Relaxed point defects in HgAlPSe (Pca21)

Each is one defect in a periodic cell, named by the atoms that it adds and removes. Nearby atoms may have rearranged, and its site needn't be the most stable one. Unless it was free, the lattice is the bulk crystal's, which may come from another functional.

Al in place of one Se atom (Al13Hg12P12Se11, charge -2, atomic moments summing to 0.4 μB), relaxed in r2SCAN+rVV10:
48
Lattice="-6.9613 0 6.5969 0 -8.308 6.5969 6.9613 8.308 6.5969" pbc="T T T"
P 0.794 0.515 2.207
Al -0.597 -1.029 3.228
P -0.756 -0.662 5.526
P -4.192 0.8 5.569
P 2.777 0.775 5.57
Se -0.343 -5.318 5.888
Se -0.407 3.045 5.94
Se 3.122 5.228 6.064
Al -2.866 -0.9 6.516
Al 0.602 0.979 6.511
Hg 4.05 2.651 6.553
Hg 0.173 -2.526 6.965
P -2.713 -0.768 8.896
P 4.261 -0.741 8.892
P 0.783 0.77 8.878
P 4.212 7.518 8.899
Se -3.025 -5.259 9.24
Se 3.916 3.103 9.236
Al 0.417 -3.262 9.335
Se -6.541 -3.154 9.329
Se -3.177 3.1 9.253
Se 0.384 5.195 9.284
Hg -0.113 -5.602 9.589
Hg -0.651 2.569 9.742
Al -4.02 -7.335 9.817
Al -0.539 -0.937 9.833
Al -4.065 0.927 9.792
Al 2.952 0.98 9.809
Hg -3.891 -2.678 9.953
Hg 2.656 -2.404 9.955
Hg 2.944 5.678 9.958
P -0.713 -0.779 12.217
P 2.8 0.756 12.169
Se -0.325 3.015 12.467
Se -4.001 -3.005 12.598
Se 3.092 5.268 12.613
Al -6.356 -7.426 13.084
Hg -3.008 -5.548 13.142
Al -2.883 -0.958 13.137
Al 4.093 -0.979 13.137
Al 0.634 0.923 13.12
Hg 0.468 -2.738 13.185
Hg 4.056 2.622 13.205
Hg 0.458 5.606 13.3
P 0.796 0.683 15.471
Al -0.57 -0.999 16.414
Hg -0.483 2.537 16.456
P -0.715 -0.84 18.779

Al in place of one P atom (Al13Hg12P11Se12, charge -2), relaxed in r2SCAN+rVV10:
48
Lattice="-6.9613 0 6.5969 0 -8.308 6.5969 6.9613 8.308 6.5969" pbc="T T T"
Al 0.93 0.578 2.196
Al -0.643 -0.962 3.306
P -4.17 0.839 5.483
P 2.839 0.828 5.642
P -0.743 -0.773 5.679
Se -0.428 -5.191 5.76
Se -0.337 3.05 5.851
Se 3.084 5.239 6.006
Al 0.627 0.974 6.512
Al -2.913 -0.854 6.579
Hg 4.12 2.675 6.635
Hg 0.374 -2.679 6.773
P 4.2 -0.806 8.878
P 0.768 0.676 8.88
P 4.176 7.516 8.887
P -2.695 -0.739 8.95
Se -3.28 -5.116 9.172
Se -2.89 3.167 9.22
Se -6.692 -3.169 9.327
Se 3.806 3.103 9.291
Se 0.387 5.188 9.32
Se 0.393 -3.195 9.373
Hg -0.706 -6.045 9.602
Al -4.047 -7.306 9.74
Al -0.538 -1.058 9.829
Al 2.92 0.938 9.805
Hg 2.948 -2.661 9.935
Hg -4.176 -2.462 9.925
Al -3.916 1.087 9.896
Hg -0.418 2.535 9.939
Hg 2.905 5.758 10.031
P -0.707 -0.831 12.201
P 2.773 0.758 12.162
Se -3.961 -3.032 12.578
Se -0.269 3.064 12.568
Se 3.015 5.338 12.663
Al -6.367 -7.273 12.998
Hg -2.901 -5.624 13.129
Al -2.886 -0.959 13.115
Al 4.082 -0.958 13.116
Al 0.609 0.904 13.098
Hg 4.019 2.658 13.17
Hg 0.431 -2.756 13.268
Hg 0.462 5.934 13.422
P 0.749 0.645 15.441
Hg -0.53 2.556 16.278
Al -0.615 -1.025 16.391
P -0.763 -0.71 18.706

Al in place of one P atom (Al13Hg12P11Se12, charge -1, atomic moments summing to 0.4 μB), relaxed in r2SCAN+rVV10:
48
Lattice="-6.9613 0 6.5969 0 -8.308 6.5969 6.9613 8.308 6.5969" pbc="T T T"
Al 0.879 0.651 2.185
Al -0.645 -0.97 3.399
P -4.149 0.834 5.473
Se -0.411 -5.147 5.736
P -0.737 -0.766 5.734
P 2.823 0.799 5.67
Se -0.309 3.066 5.811
Se 3.096 5.246 6.023
Al 0.616 0.998 6.538
Al -2.933 -0.885 6.563
Hg 4.107 2.686 6.6
Hg 0.421 -2.659 6.801
P -2.71 -0.821 8.936
P 4.187 -0.817 8.902
P 0.742 0.712 8.897
P 4.215 7.536 8.894
Se -3.315 -5.127 9.125
Se -3.009 3.084 9.211
Se -6.665 -3.102 9.332
Se 3.812 3.096 9.266
Se 0.384 5.195 9.3
Se 0.39 -3.184 9.387
Hg -0.789 -6.004 9.57
Al -4.06 -7.314 9.731
Al -0.54 -1.047 9.837
Al 2.905 0.941 9.813
Al -3.857 0.956 9.948
Hg -0.464 2.586 9.921
Hg 2.955 -2.676 9.965
Hg -4.114 -2.554 9.997
Hg 2.924 5.745 9.985
P -0.717 -0.807 12.203
P 2.772 0.757 12.167
Se -3.939 -3.066 12.624
Se -0.286 3.084 12.557
Se 3.016 5.313 12.62
Al -6.332 -7.214 12.953
Hg -2.839 -5.649 13.099
Al -2.879 -0.98 13.143
Al 4.103 -0.944 13.12
Al 0.605 0.926 13.097
Hg 4.036 2.668 13.104
Hg 0.437 -2.729 13.243
Hg 0.474 5.885 13.389
P 0.731 0.659 15.442
Hg -0.548 2.568 16.279
Al -0.62 -1.017 16.408
P -0.732 -0.694 18.735

Al in place of one Hg atom (Al13Hg11P12Se12, charge +1), relaxed in r2SCAN+rVV10:
48
Lattice="-6.9613 0 6.5969 0 -8.308 6.5969 6.9613 8.308 6.5969" pbc="T T T"
P 0.749 0.75 2.276
Al -0.606 -0.93 3.241
P -0.738 -0.654 5.603
P -4.184 0.796 5.587
P 2.807 0.75 5.589
Se -0.35 -5.227 5.914
Se -0.326 3.183 5.906
Se 2.891 5.283 6.014
Hg 0.45 -2.557 6.604
Al -2.884 -0.921 6.555
Al 0.654 1.011 6.557
Hg 4.052 2.619 6.591
P -2.74 -0.763 8.931
P 4.194 -0.763 8.912
P 0.734 0.736 8.911
P 4.195 7.551 8.887
Se 0.39 5.26 9.05
Se -3.114 -5.187 9.233
Se 0.369 -3.085 9.23
Se 3.861 3.112 9.223
Se -6.593 -3.058 9.329
Se -3.087 3.119 9.263
Hg -0.56 -5.673 9.717
Al -4.056 -7.325 9.821
Al -4.053 0.979 9.826
Al 2.898 0.987 9.826
Hg 2.911 -2.615 9.894
Al -0.584 -0.997 9.886
Hg -0.545 2.598 9.863
Hg -4.012 -2.603 9.952
Hg 3.004 5.687 9.972
P 2.771 0.813 12.18
P -0.59 -1.016 12.302
Se -0.36 3.021 12.511
Se -3.926 -3.054 12.597
Se 3.05 5.275 12.594
Al -6.371 -7.36 13.095
Al -2.839 -0.99 13.144
Al 4.038 -0.923 13.121
Al 0.613 0.899 13.129
Hg -3.021 -5.592 13.195
Al 0.546 -2.928 13.223
Hg 4.043 2.685 13.152
Hg 0.464 5.684 13.313
P 0.741 0.76 15.49
Al -0.593 -0.959 16.394
Hg -0.544 2.61 16.455
P -0.744 -0.811 18.77

Se in place of one P atom (Al24Hg24P23Se25, charge +1), relaxed in r2SCAN+rVV10:
96
Lattice="6.9613 8.308 -6.5969 6.9613 -8.308 -6.5969 -13.9226 0 -6.5969" pbc="T T T"
Se 0.666 0.888 -17.447
Al -0.638 -1.024 -16.528
Al 2.971 0.984 -16.529
Hg -0.822 3.05 -16.27
P -0.734 -0.777 -14.187
P 6.224 -0.769 -14.193
P 2.752 0.746 -14.193
P 9.69 0.736 -14.209
P -4.21 0.762 -14.196
Se -3.843 5.199 -13.856
Se -3.834 -3.101 -13.846
Se 3.099 -3.108 -13.817
Se -0.364 3.082 -13.718
Al -6.383 -7.329 -13.347
Hg -6.37 -2.578 -13.256
Al -2.897 -0.974 -13.257
Al 4.073 -0.991 -13.254
Al 11.022 -0.983 -13.266
Al 0.599 0.938 -13.258
Al -6.373 0.974 -13.264
Al 7.541 0.966 -13.26
Hg -2.913 -5.714 -13.186
Hg 0.543 -2.624 -13.169
Hg -6.39 5.685 -13.203
Hg -2.979 2.589 -13.108
Hg 4.032 2.573 -13.146
P 4.214 -0.764 -10.897
P 11.17 -0.756 -10.905
P -2.738 -0.749 -10.9
P -6.219 0.769 -10.903
P 0.744 0.759 -10.897
P 7.689 0.757 -10.899
P -2.755 7.537 -10.904
Se -6.506 -3.043 -10.584
Se 10.706 3.089 -10.644
Se -3.097 -5.212 -10.547
Se 3.842 -5.217 -10.533
Se 0.374 -3.089 -10.531
Se 7.343 -3.088 -10.538
Se -3.096 3.098 -10.499
Se 3.859 3.091 -10.528
Se -6.562 5.241 -10.55
Se 0.379 5.227 -10.53
Al -7.537 -0.965 -9.968
Al -0.582 -0.965 -9.96
Al 6.37 -0.971 -9.964
Al -4.07 0.973 -9.952
Al 2.896 0.969 -9.957
Al 9.84 0.961 -9.96
Al -0.59 7.344 -9.958
Hg -0.523 -5.692 -9.863
Hg 6.397 -5.692 -9.922
Hg 2.933 -2.594 -9.876
Hg 9.901 -2.613 -9.898
Hg -7.51 2.602 -9.893
Hg -0.529 2.596 -9.863
Hg 6.41 2.591 -9.868
Hg 2.941 5.714 -9.874
Hg -3.938 -2.588 -9.808
Hg -4.003 5.71 -9.835
P -7.702 -0.759 -7.606
P -0.735 -0.762 -7.598
P 6.217 -0.752 -7.603
P -4.22 0.749 -7.594
P -11.167 0.757 -7.592
P 2.742 0.751 -7.596
P 6.226 7.528 -7.59
Se -7.337 3.094 -7.256
Se -0.387 -5.219 -7.231
Se 6.596 -5.205 -7.246
Se -3.856 -3.105 -7.207
Se 3.093 -3.095 -7.241
Se -0.383 3.088 -7.233
Se 6.578 3.093 -7.236
Se 3.104 5.204 -7.239
Hg 4.042 -5.711 -6.709
Al -9.856 -0.99 -6.669
Al -2.888 -0.974 -6.656
Al 4.065 -0.979 -6.659
Al -6.378 0.973 -6.669
Al 0.587 0.967 -6.66
Hg 0.54 -2.603 -6.578
Hg -6.387 -2.544 -6.551
Hg -2.932 2.578 -6.573
Hg 4.021 2.588 -6.58
Hg 0.552 5.7 -6.589
P -2.744 -0.759 -4.298
P 4.223 -0.759 -4.299
P -6.24 0.766 -4.309
P 0.739 0.766 -4.295
Se 0.361 -3.088 -3.938
Se 3.863 3.093 -3.942
Al -0.587 -0.962 -3.365
Al -4.083 0.963 -3.376
Al 2.895 0.974 -3.366
Hg 2.898 -2.566 -3.296

P in place of one Se atom (Al24Hg24P25Se23, charge -1), relaxed in r2SCAN+rVV10:
96
Lattice="6.9613 8.308 -6.5969 6.9613 -8.308 -6.5969 -13.9226 0 -6.5969" pbc="T T T"
P 0.714 0.78 -17.478
Al 2.89 0.965 -16.573
Al -0.609 -0.942 -16.548
P -0.748 -0.76 -14.184
P 6.225 -0.762 -14.194
P -4.22 0.767 -14.185
P 2.74 0.771 -14.2
P 9.71 0.772 -14.192
Se -0.364 3.077 -13.86
Se -3.941 -3.064 -13.817
Se 3.087 -3.08 -13.824
Se -3.873 5.23 -13.831
Al -6.385 -7.34 -13.251
Al 4.061 -0.958 -13.265
Al 11.025 -0.965 -13.258
Al -6.384 0.956 -13.258
Al 0.581 0.971 -13.258
Al 7.549 0.974 -13.262
Hg -2.979 -5.634 -13.186
Hg 0.502 -2.619 -13.166
Al -2.908 -0.977 -13.244
Hg -2.902 2.62 -13.236
Hg 3.997 2.658 -13.22
Hg -6.443 5.692 -13.154
Hg -6.587 -2.576 -12.921
P -2.738 -0.784 -10.879
P 4.216 -0.764 -10.901
P 11.158 -0.765 -10.895
P -6.239 0.739 -10.892
P 0.738 0.748 -10.891
P 7.7 0.761 -10.9
P -2.751 7.531 -10.89
Se 3.848 -5.222 -10.555
Se -3.122 3.079 -10.558
Se -3.116 -5.212 -10.527
Se 0.39 -3.101 -10.528
Se 7.343 -3.094 -10.53
P -6.61 -3.049 -10.511
Se 3.854 3.088 -10.548
Se 10.872 3.065 -10.518
Se -6.599 5.237 -10.517
Se 0.381 5.218 -10.529
Hg -7.227 -5.405 -10.066
Hg -4.261 -2.543 -10.012
Al -0.588 -0.984 -9.954
Al 6.375 -0.971 -9.967
Al -4.069 0.952 -9.971
Al 2.897 0.969 -9.962
Al 9.859 0.983 -9.953
Al -0.588 7.334 -9.962
Hg -0.578 -5.716 -9.91
Hg 6.403 -5.71 -9.893
Hg 2.958 -2.611 -9.858
Al -7.573 -1.009 -9.934
Hg -7.509 2.595 -9.898
Hg -0.562 2.601 -9.921
Hg 6.411 2.605 -9.902
Hg -4.019 5.682 -9.868
Hg 2.945 5.699 -9.87
Hg 9.916 -2.604 -9.825
P -7.7 -0.77 -7.57
P -0.735 -0.765 -7.592
P 6.228 -0.769 -7.618
P -11.182 0.78 -7.589
P -4.223 0.763 -7.6
P 2.74 0.774 -7.598
P 6.224 7.537 -7.598
Se -0.381 -5.222 -7.253
Se 6.586 -5.226 -7.271
Se -3.851 -3.075 -7.294
Se -0.381 3.087 -7.26
Se 3.096 -3.082 -7.228
Se -7.352 3.085 -7.248
Se 6.584 3.085 -7.245
Se 3.087 5.227 -7.232
Al -9.863 -0.959 -6.657
Al -2.903 -0.98 -6.671
Al 4.073 -0.955 -6.669
Al -6.382 0.968 -6.659
Al 0.582 0.971 -6.664
Hg 4.042 -5.701 -6.559
Hg -6.418 -2.649 -6.596
Hg 0.518 -2.618 -6.559
Hg -2.938 2.617 -6.614
Hg 4.026 2.624 -6.595
Hg 0.512 5.7 -6.549
P -2.749 -0.764 -4.302
P 4.199 -0.765 -4.298
P -6.222 0.758 -4.297
P 0.732 0.76 -4.302
Se 0.378 -3.091 -3.927
Se 3.849 3.085 -3.944
Al -0.591 -0.972 -3.365
Al -4.066 0.967 -3.361
Al 2.888 0.962 -3.358
Hg 2.982 -2.667 -3.295
